Relaxed structures: Im-3m W(110) on Fm-3m CoSi2(110)

6 cells of W(110) on 2 of CoSi2(110), with [1-1-1] along [001]; the film is strained by −3.0% and −3.0% in the plane and +2.4% along its normal. The learned potential PET-MAD placed the film on the substrate, for up to three pairs of terminations. DFT then relaxed up to 6 Å on each side of the interface, with the rest of the substrate held and the rest of the film rigid, and the same atoms of each slab alone.

The interface (Co14Si28W36), relaxed in r2SCAN+rVV10:
78
Lattice="0 5.3079 0 -7.5065 0 0 0 0 38.4" pbc="T T F"
Co -3.758 0.003 6.835
Co -0.004 0.003 6.835
Si -5.633 1.279 6.904
Si -1.879 1.279 6.904
Si -5.633 4.032 6.899
Si -1.88 4.032 6.899
Si -3.753 1.322 8.678
Si 0 1.322 8.678
Co -5.631 2.656 8.705
Co -1.877 2.656 8.705
Si -3.753 3.993 8.678
Si 0 3.993 8.678
Co -3.755 0.001 10.546
Co -0.002 0.001 10.546
Si -5.63 1.327 10.579
Si -1.877 1.327 10.579
Si -5.63 3.986 10.58
Si -1.877 3.986 10.58
Si -3.753 1.327 12.429
Si 0 1.327 12.429
Co -5.63 2.654 12.429
Co -1.877 2.654 12.429
Si -3.753 3.981 12.429
Si 0 3.981 12.429
Co -3.744 0.002 14.303
Si -5.629 1.315 14.292
Si -1.871 1.327 14.309
Si -5.624 3.994 14.292
Si -1.876 3.981 14.309
Co -0.003 5.307 14.304
Si -7.497 1.295 16.185
Si -3.75 1.315 16.16
Co -5.622 2.655 16.161
Co -1.87 2.654 16.206
Si -7.494 3.993 16.161
Si -3.748 4.016 16.188
Si -1.837 1.305 18.016
Si -5.637 1.396 18.011
Si -5.61 3.921 18.01
Si -1.891 3.993 18.02
Co -3.774 0.058 18.091
Co -7.461 5.255 18.091
W -5.589 0.016 20.195
W -0.589 0.944 20.308
W -3.094 1.759 20.265
W -5.589 2.669 20.3
W -0.575 3.594 20.264
W -3.081 4.411 20.316
W -1.833 0.024 22.575
W -4.334 0.908 22.56
W -6.831 1.784 22.567
W -1.832 2.677 22.577
W -4.34 3.57 22.567
W -6.839 4.445 22.558
W -5.585 0.023 24.859
W -0.581 0.907 24.86
W -3.084 1.795 24.86
W -5.586 2.677 24.858
W -0.58 3.56 24.86
W -3.083 4.447 24.86
W -1.831 0.024 27.142
W -4.334 0.908 27.142
W -6.836 1.793 27.142
W -1.831 2.678 27.142
W -4.334 3.562 27.142
W -6.836 4.447 27.142
W -5.581 0.025 29.418
W -0.576 0.91 29.418
W -3.078 1.794 29.418
W -5.581 2.679 29.418
W -0.576 3.564 29.418
W -3.078 4.448 29.418
W -1.825 0.025 31.629
W -4.328 0.91 31.629
W -6.83 1.794 31.629
W -1.825 2.679 31.629
W -4.328 3.563 31.629
W -6.83 4.448 31.629

The strained slab of Im-3m W(110) alone (W36), relaxed in r2SCAN+rVV10:
36
Lattice="0 5.3079 0 -7.5065 0 0 0 0 25.6" pbc="T T F"
W -5.578 0.028 7.127
W -0.573 0.913 7.127
W -3.075 1.797 7.127
W -5.578 2.682 7.127
W -0.574 3.567 7.127
W -3.076 4.451 7.127
W -1.825 0.028 9.362
W -4.327 0.912 9.362
W -6.829 1.797 9.362
W -1.825 2.682 9.362
W -4.327 3.567 9.362
W -6.829 4.451 9.362
W -5.578 0.028 11.661
W -0.574 0.913 11.661
W -3.076 1.797 11.661
W -5.578 2.682 11.661
W -0.574 3.567 11.661
W -3.076 4.451 11.661
W -1.825 0.028 13.945
W -4.327 0.913 13.945
W -6.83 1.797 13.945
W -1.825 2.682 13.945
W -4.327 3.567 13.945
W -6.83 4.451 13.945
W -5.574 0.029 16.221
W -0.57 0.914 16.221
W -3.072 1.799 16.221
W -5.574 2.683 16.221
W -0.57 3.568 16.221
W -3.072 4.453 16.221
W -1.819 0.029 18.432
W -4.321 0.914 18.432
W -6.824 1.798 18.432
W -1.819 2.683 18.432
W -4.321 3.568 18.432
W -6.824 4.452 18.432
